Relaxed structures: Ta3Sn on amorphous HfO2

The learned potential PET-MAD made the oxide and the electrode by melting and quenching. DFT then relaxed the atoms toward forces of 0.1 eV/Å.

A periodic stack of oxide and electrode (Hf42O84Sn15Ta45), relaxed in r2SCAN:
186
Lattice="10.5 0 0 0 10.5 0 0 0 27.3173" pbc="T T T"
O 9.489 0.142 0.123
Hf 2.594 2.007 0.066
O 6.912 0.63 0.213
O 8.528 3.346 0.329
Hf 6.632 2.569 0.468
Hf 5.055 10.183 0.555
O 3.966 6.485 0.72
O 9.539 5.673 0.848
Hf 5.936 6.446 1.034
O 0.864 8.45 0.983
O 1.561 5.891 1.144
O 3.486 8.978 1.119
O 4.674 1.758 1.218
O 6.363 8.541 1.153
O 1.65 0.731 1.416
Hf 10.393 3.864 1.376
O 8.981 8.374 1.414
O 1.832 3.246 1.818
Hf 10.346 10.076 1.781
Hf 3.228 4.831 1.915
Hf 10.461 6.934 2.195
O 5.247 4.946 2.36
O 6.827 2.64 2.546
O 7.281 6.413 2.549
O 10.059 2.199 2.613
O 5.235 10.254 2.664
O 8.456 10.368 2.795
Hf 7.488 8.495 2.926
O 10.475 5.057 3.223
Hf 3.524 9.034 3.173
Hf 5.092 1.7 3.314
Hf 1.726 1.754 3.3
O 1.817 7.757 3.335
O 3.514 2.918 3.434
O 5.081 7.79 3.537
Hf 8.344 1.699 3.691
O 2.716 5.355 3.806
O 9.252 7.664 3.828
O 0.626 10.455 3.76
Hf 6.757 4.806 3.897
O 3.308 0.473 4.094
O 8.424 3.668 4.436
O 6.499 1.113 4.669
O 1.379 2.915 4.848
O 5.394 3.776 4.803
O 7.149 8.718 4.982
Hf 10.318 4.221 5.112
Hf 2.132 6.919 5.206
Hf 3.412 4.028 5.258
O 6.917 6.255 5.314
O 3.355 8.611 5.279
O 9.011 0.883 5.37
Hf 5.314 7.596 5.523
Hf 0.059 10.008 5.662
O 4.056 6.09 5.787
O 0.406 8.008 5.782
Hf 8.798 7.365 5.856
O 9.539 5.631 6.146
O 1.69 5.111 6.206
Hf 7.187 10.441 6.165
Hf 3.501 0.112 6.262
O 3.793 2.151 6.292
O 1.608 0.08 6.617
O 5.293 9.457 6.651
O 8.862 9.328 6.755
Sn 0.194 2.714 7.857
Ta 4.606 2.23 8.149
Sn 7.429 1.763 8.248
O 8.641 7.397 8.187
Sn 5.82 4.835 8.402
Ta 1.812 5.027 8.396
Sn 2.668 7.696 8.648
Ta 5.184 10.206 8.779
Ta 8.25 9.38 8.856
Ta 10.306 6.602 9.415
Ta 8.643 4.054 9.54
Ta 2.259 1.312 9.628
Ta 7.483 6.691 9.738
Sn 0.485 9.311 9.778
Ta 9.644 1.294 9.993
Ta 3.634 3.87 10.197
Ta 4.692 6.566 10.473
Ta 0.618 3.699 10.634
Ta 6.12 8.976 10.919
Ta 3.215 9.348 10.933
Ta 7.128 1.186 10.993
Ta 6.551 4.161 11.255
Ta 2.117 5.897 11.364
Ta 4.404 1.587 11.514
Ta 9.245 5.738 11.795
Ta 8.745 8.699 11.761
Ta 0.679 0.529 11.971
Ta 0.903 7.875 12.44
Ta 2.264 2.932 12.62
Ta 9.182 2.924 12.559
Ta 6.619 6.768 12.594
Ta 4.547 4.689 13.06
Ta 4.053 7.669 13.116
Ta 5.462 10.24 13.252
Ta 6.396 2.424 13.49
Ta 8.389 0.462 13.602
Ta 2.545 10.097 13.639
Ta 0.604 4.829 13.775
Ta 7.523 4.827 14.136
Ta 9.326 6.834 14.418
Ta 10.411 9.29 14.372
Sn 0.53 1.746 14.648
Ta 3.837 1.824 14.654
Ta 7.154 8.605 14.689
Ta 2.064 7.323 15.042
Ta 5.286 6.426 15.425
Ta 8.504 2.663 15.624
Sn 2.935 4.557 15.562
Ta 4.206 9.238 15.699
Ta 6.322 0.766 15.8
Ta 5.652 3.572 16.015
Ta 1.755 10.26 16.375
Ta 8.969 10.391 16.43
Sn 7.789 5.49 17.035
Sn 10.384 7.715 16.975
Sn 3.965 1.319 17.494
Sn 6.54 8.759 17.472
Sn 0.093 2.027 17.868
Sn 2.806 8.009 17.98
Sn 7.426 1.895 18.273
Sn 0.249 9.728 19.027
O 7.409 3.964 20.053
O 10.279 6.071 20.161
O 2.541 0.516 20.422
Hf 8.286 5.79 20.357
O 7.501 7.588 20.567
Hf 1.181 1.847 20.946
O 5.332 9.737 20.936
O 1.772 3.78 21.128
O 4.503 2.435 21.521
O 9.895 1.595 21.64
Hf 6.272 3.489 21.601
Hf 3.945 0.315 21.757
O 6.561 5.451 21.826
Hf 0.75 5.573 21.799
Hf 6.753 8.779 21.934
O 9.221 5.142 22.154
O 8.773 9.484 22.291
Hf 3.133 3.544 22.743
O 2.804 5.708 22.688
O 2.201 1.664 22.769
O 7.658 2.745 22.785
O 2.912 9.24 22.942
O 6.66 0.234 23.014
Hf 8.628 0.889 22.966
O 5.13 7.732 22.97
O 0.619 7.194 23.066
O 5.085 4.105 23.424
O 0.718 4.193 23.503
O 7.739 7.509 23.541
Hf 6.253 6.167 23.636
Hf 9.076 4.009 23.748
Hf 9.652 8.327 23.737
Hf 3.224 7.37 23.816
O 4.328 0.697 23.864
O 0.28 10.089 24.122
O 9.556 2.174 24.45
Hf 2.608 10.474 24.595
O 7.408 4.812 24.741
O 2.984 3.509 24.813
Hf 6.024 0.556 24.956
O 4.703 6.151 25.022
O 8.12 0.141 25.073
Hf 1.293 4.566 25.402
O 9.808 5.08 25.385
O 2.801 8.681 25.524
Hf 10.077 0.684 25.628
Hf 4.802 4.177 25.555
O 2.079 6.33 25.616
O 9.386 8.374 25.718
O 5.958 2.461 25.774
O 1.504 1.129 25.886
O 5.941 9.367 26.042
O 3.88 0.612 26.408
Hf 8.256 5.224 26.635
O 7.334 6.961 26.837
O 0.803 3.319 26.919
Hf 7.92 9.032 26.872
O 6.241 4.65 27.2
O 3.589 3.838 27.253
Hf 2.392 7.55 27.302

A periodic stack of oxide and electrode (Hf42O84Sn15Ta45), relaxed in r2SCAN:
186
Lattice="10.5 0 0 0 10.5 0 0 0 27.1845" pbc="T T T"
O 2.987 7.888 0.284
Hf 4.622 6.06 0.413
Hf 1.097 1.172 0.461
Hf 7.461 4.018 0.503
O 0.8 9.604 0.56
O 9.203 7.71 0.668
O 7.319 9.516 0.718
Hf 3.795 2.915 0.879
O 6.681 5.867 0.851
O 9.417 0.944 0.972
O 3.043 0.788 1.131
O 5.653 1.48 1.099
Hf 0.979 7.715 1.132
O 1.755 3.363 1.388
Hf 3.997 9.54 1.532
O 5.2 7.769 1.555
Hf 7.266 7.696 1.668
O 4.043 4.872 1.973
O 7.37 3.189 2.346
O 0.837 0.821 2.633
O 9.824 3.499 2.552
O 1.138 6.309 2.645
O 2.501 8.702 2.731
Hf 9.485 1.544 2.908
O 4.233 2.594 2.92
O 10.271 8.6 2.855
Hf 6.018 1.615 3.128
O 7.767 0.525 3.183
Hf 1.093 4.256 3.227
O 8.114 6.272 3.211
O 4.768 10.312 3.339
O 6.986 8.52 3.492
Hf 4.417 4.322 3.999
Hf 8.257 4.263 4.044
Hf 1.08 9.838 3.951
Hf 10.023 7.039 4.129
Hf 2.909 7.143 4.089
O 5.075 6.226 4.168
O 1.652 2.767 4.364
O 2.634 5.192 4.404
O 6.231 3.325 4.538
O 10.162 5.063 4.518
O 9.883 0.18 4.815
O 8.886 2.512 4.83
Hf 6.779 6.998 4.921
O 1.203 7.89 4.926
Hf 7.862 9.838 4.858
O 2.493 0.243 5.171
O 6.185 0.843 5.201
O 8.727 7.999 5.281
O 3.805 8.226 5.384
Hf 4.495 10.024 5.42
O 7.534 5.317 5.598
O 4.028 3.401 5.852
Hf 2.399 2.136 6.016
O 6.314 8.785 5.97
Hf 9.429 1.588 6.526
Hf 5.799 2.449 6.467
O 4.176 1.101 6.851
O 0.676 2.406 6.941
O 8.188 10.443 6.868
O 7.72 2.533 7.352
Ta 6.893 8.889 8.017
Sn 0.797 5.847 8.066
Sn 9.972 8.402 8.092
Sn 8.38 5.796 8.264
Ta 4.803 0.752 8.832
Ta 7.438 0.862 8.788
Sn 4.1 8.396 8.806
Sn 0.251 0.461 9.265
Sn 4.392 3.828 9.3
Ta 7.118 3.491 9.425
Ta 10.044 3.489 9.527
Ta 6.306 6.627 9.878
Ta 2.269 2.153 10.417
Ta 2.054 4.921 10.394
Ta 1.192 7.973 10.64
Ta 8.763 8.925 10.656
Ta 6.027 9.444 10.845
Ta 9.856 6.01 11.027
Ta 3.195 10.213 10.99
Ta 8.578 1.477 11.228
Ta 5.692 1.898 11.322
Ta 4.021 7.388 11.476
Ta 8.023 4.167 11.973
Ta 5.301 4.955 12.101
Ta 0.113 10.37 12.11
Ta 0.427 3.39 12.15
Ta 7.31 7.086 12.433
Ta 3.37 3.086 12.731
Ta 1.986 5.9 12.918
Ta 9.983 7.89 13.182
Ta 7.624 10.157 13.216
Ta 4.555 0.142 13.409
Sn 2.253 8.766 13.36
Ta 1.773 1.117 13.81
Ta 9.508 2.098 13.988
Ta 6.276 2.631 13.962
Ta 9.578 5.363 13.997
Ta 5.022 7.812 13.972
Ta 4.149 4.911 14.748
Ta 6.776 5.43 14.763
Ta 1.327 3.893 14.967
Ta 7.782 8.164 15.161
Ta 10.437 9.707 15.159
Ta 3.584 2.135 15.494
Ta 1.904 6.858 15.557
Ta 8.148 0.903 15.798
Ta 3.078 9.798 15.869
Ta 5.753 10.476 15.892
Ta 8.766 3.655 16.177
Ta 0.582 1.524 16.392
Ta 9.726 6.675 16.423
Ta 5.897 3.256 16.626
Sn 4.987 7.486 16.759
Sn 3.243 4.491 17.385
Sn 1.188 8.663 17.696
Sn 8.614 9.243 17.691
Sn 7.183 5.749 17.787
Sn 0.426 4.344 17.88
Sn 4.177 1.114 18.034
Sn 7.326 1.45 18.462
O 4.098 1.609 20.125
O 3.613 5.666 20.235
O 0.869 0.571 20.456
Hf 1.741 5.326 20.511
O 0.546 6.942 20.657
Hf 0.885 9.1 20.699
O 9.318 9.137 20.801
O 1.594 3.333 21.065
Hf 5.359 5.911 21.104
O 5.271 7.9 21.084
O 6.184 3.95 21.189
Hf 2.403 1.439 21.296
Hf 5.899 1.909 21.436
O 8.012 1.824 21.502
O 2.729 9.663 21.514
O 6.322 10.402 21.671
O 9.726 4.787 21.753
O 7.419 6.115 22.01
Hf 9.399 7.027 22.107
Hf 4.647 9.402 22.117
Hf 8.362 10.291 22.073
Hf 7.889 4.032 22.472
O 4.162 1.16 22.639
O 1.985 5.372 22.551
O 0.391 8.507 22.66
Hf 0.65 3.799 22.936
O 4.75 6.003 22.992
O 7.914 8.417 22.972
O 1.647 1.947 23.246
O 6.556 2.503 23.325
O 9.661 0.334 23.543
O 9.363 3.158 23.763
O 9.585 6.283 23.918
Hf 6.568 7.049 23.887
O 5.1 8.665 23.919
O 6.997 4.912 24.224
O 3.986 3.627 24.316
Hf 3.099 5.592 24.297
Hf 0.665 9.551 24.307
Hf 3.24 1.657 24.544
O 2.306 7.434 24.608
O 1.336 4.445 24.748
O 2.649 10.138 24.76
Hf 5.874 3.393 24.938
Hf 9.257 1.769 25.206
O 5.109 1.444 25.382
Hf 3.723 8.48 25.504
O 10.087 8.49 25.533
O 4.725 6.625 25.568
O 7.449 7.325 25.613
O 8.06 0.131 25.683
O 0.213 0.449 25.831
Hf 9.272 6.601 25.847
O 7.476 2.56 26.187
O 2.547 2.276 26.385
O 10.455 2.706 26.566
Hf 6.338 0.489 26.689
Hf 1.125 4.34 26.732
O 3.071 4.924 26.711
O 9.008 4.853 26.841
O 4.821 9.673 26.805
O 0.665 6.288 26.931
O 5.431 3.945 27.012
Hf 9.249 9.663 27.079

A periodic stack of oxide and electrode (Hf42O84Sn15Ta45), relaxed in r2SCAN:
186
Lattice="10.5 0 0 0 10.5 0 0 0 26.7958" pbc="T T T"
Hf 8.415 4.501 0
Hf 3.337 8.881 0.007
Hf 5.775 1.473 0.206
Hf 8.735 8.965 0.171
Hf 5.724 6.443 0.381
O 2.071 0.063 0.582
O 6.986 8.175 0.792
O 9.827 7.326 0.927
O 4.616 10.273 0.905
O 1.643 5.178 1.087
O 1.865 7.73 1.118
O 7.235 0.369 1.239
O 7.141 5.329 1.414
O 4.384 7.683 1.489
O 10.479 1.905 1.644
O 2.537 2.728 1.579
O 9.581 4.496 1.601
O 4.269 5.042 1.558
O 9.558 9.656 1.869
O 4.933 2.046 1.998
Hf 3.067 0.659 2.311
Hf 6.055 9.376 2.333
Hf 0.8 3.686 2.367
Hf 2.969 6.449 2.386
Hf 8.715 1.081 2.488
Hf 0.113 8.056 2.653
O 7.849 2.785 2.926
O 1.661 9.645 3.006
Hf 4.438 3.581 3.108
Hf 8.07 4.763 3.2
O 9.154 6.668 3.419
O 4.423 10.006 3.451
O 2.512 4.391 3.584
O 1.305 6.644 3.557
O 7.467 10.329 3.644
O 6.076 8.011 3.72
O 5.927 4.726 3.78
O 2.327 1.458 4.106
O 10.113 3.742 4.069
O 3.7 6.816 4.336
O 9.864 0.868 4.35
O 4.792 2.352 4.737
O 10.116 8.821 4.707
Hf 1.291 10.142 4.885
Hf 4.645 8.572 5.008
O 7.883 5.306 5.237
Hf 2.107 5.685 5.28
Hf 9.212 6.829 5.402
Hf 8.364 10.076 5.37
Hf 9.982 2.482 5.64
O 2.801 9.207 5.628
Hf 2.95 2.524 5.813
O 3.806 4.526 5.833
Hf 5.781 5.261 5.756
O 8.102 1.62 5.977
O 7.945 8.206 6.041
O 1.292 3.8 6.093
O 0.432 6.289 6.113
O 6.135 10.032 6.074
O 1.064 1.205 6.316
Hf 6.039 1.768 6.272
O 5.554 7.215 6.471
O 6.24 3.659 6.757
O 4.162 1.456 7.011
Ta 6.594 8.634 7.572
Ta 1.096 3.88 8.2
Ta 0.693 1.197 8.409
Sn 9.111 9.85 8.38
Sn 2.006 7.025 8.628
Sn 8.651 6.12 8.808
Sn 3.392 1.958 8.913
Sn 6.739 0.933 9.391
Sn 4.497 9.196 9.507
Ta 9.213 3.255 9.661
Sn 6.203 4.194 9.73
Ta 3.287 4.678 9.949
Ta 7.37 8.456 10.226
Ta 0.436 5.405 10.539
Ta 10.27 8.13 10.507
Ta 1.357 2.688 10.723
Ta 5.057 6.666 10.729
Ta 2.128 10.395 10.662
Ta 9.569 0.603 11.058
Ta 2.442 7.502 11.547
Ta 4.15 1.984 11.608
Ta 8.093 5.579 11.688
Ta 7.447 2.549 11.765
Ta 6.296 10.333 12.082
Ta 10.022 3.447 12.542
Ta 2.422 4.81 12.488
Ta 5.51 4.555 12.586
Ta 8.309 8.457 12.726
Ta 0.634 9.315 12.858
Ta 10.26 6.419 13.226
Ta 1.47 1.487 13.296
Ta 5.339 7.361 13.323
Ta 3.573 9.653 13.254
Ta 8.908 0.822 13.773
Ta 6.064 1.863 13.894
Sn 3.586 3.075 14.311
Ta 8.079 3.993 14.285
Ta 2.012 7.313 14.521
Ta 1.104 4.35 14.841
Ta 6.604 9.552 14.805
Ta 7.41 6.737 15.028
Ta 9.716 8.725 15.214
Ta 5.296 5.014 15.311
Ta 1.687 10.131 15.428
Ta 4.303 0.612 15.506
Ta 10.097 2.393 15.764
Ta 4.139 8.175 15.952
Ta 7.529 1.474 16.246
Ta 9.984 6.077 16.196
Ta 2.304 2.249 16.76
Sn 2.69 5.658 16.948
Sn 7.881 4.228 17.165
Ta 5.925 9.63 17.418
Sn 10.418 0.228 17.62
Ta 1.17 8.043 17.595
Sn 8.434 8.071 17.638
Sn 5.772 6.434 17.662
Sn 5 1.847 17.965
Ta 3.199 9.995 18.021
Sn 0.513 4.129 18.125
O 0.588 7.84 19.574
O 3.077 9.59 20.046
Hf 6.994 7.158 20.099
Hf 1.017 9.782 20.315
O 8.669 6.103 20.622
O 1.2 1.298 20.715
O 9.634 3.263 20.703
O 3.543 3.858 20.678
O 5.072 7.126 20.747
O 6.814 9.034 20.751
O 4.643 1.118 20.872
O 9.703 10.217 21.095
Hf 4.792 9.518 21.195
O 6.602 3.826 21.26
Hf 2.901 2.169 21.436
Hf 3.786 5.66 21.377
Hf 0.151 6.922 21.377
O 7.838 1.31 21.537
O 1.923 6.097 21.555
Hf 8.425 4.423 21.747
Hf 9.94 1.704 21.812
Hf 6.063 2.071 22.004
O 1.164 8.618 22.099
Hf 8.094 9.75 22.297
O 9.134 7.942 22.427
O 2.808 0.401 22.68
O 6.02 10.438 22.729
O 4.129 8.635 22.947
O 1.438 2.764 23.004
O 10.086 5.558 22.957
O 4.188 2.521 23.103
O 4.489 5.366 23.142
O 7.343 5.562 23.187
O 9.216 3.088 23.307
O 9.073 0.469 23.575
Hf 2.224 9.262 23.666
O 6.671 2.811 23.904
Hf 8.64 6.852 24.097
O 7.322 8.461 24.06
Hf 0.395 3.984 24.319
Hf 5.865 4.664 24.27
Hf 5.553 9.328 24.433
Hf 3.002 1.588 24.452
O 1.28 0.32 24.764
Hf 8.227 1.735 24.845
O 3.752 10.215 25.098
O 1.806 5.203 25.326
O 6.537 0.41 25.389
O 9.756 8.035 25.393
O 2.039 8.064 25.353
O 9.725 5.459 25.505
O 1.726 2.731 25.678
O 7.144 5.839 25.667
O 9.733 2.886 25.757
O 4.93 7.943 25.809
O 4.694 5.087 25.925
O 4.232 2.411 25.981
O 9.27 0.347 26.239
Hf 0.762 6.765 26.316
Hf 0.572 1.169 26.521
O 7.226 2.868 26.535
Hf 3.048 4.081 26.673
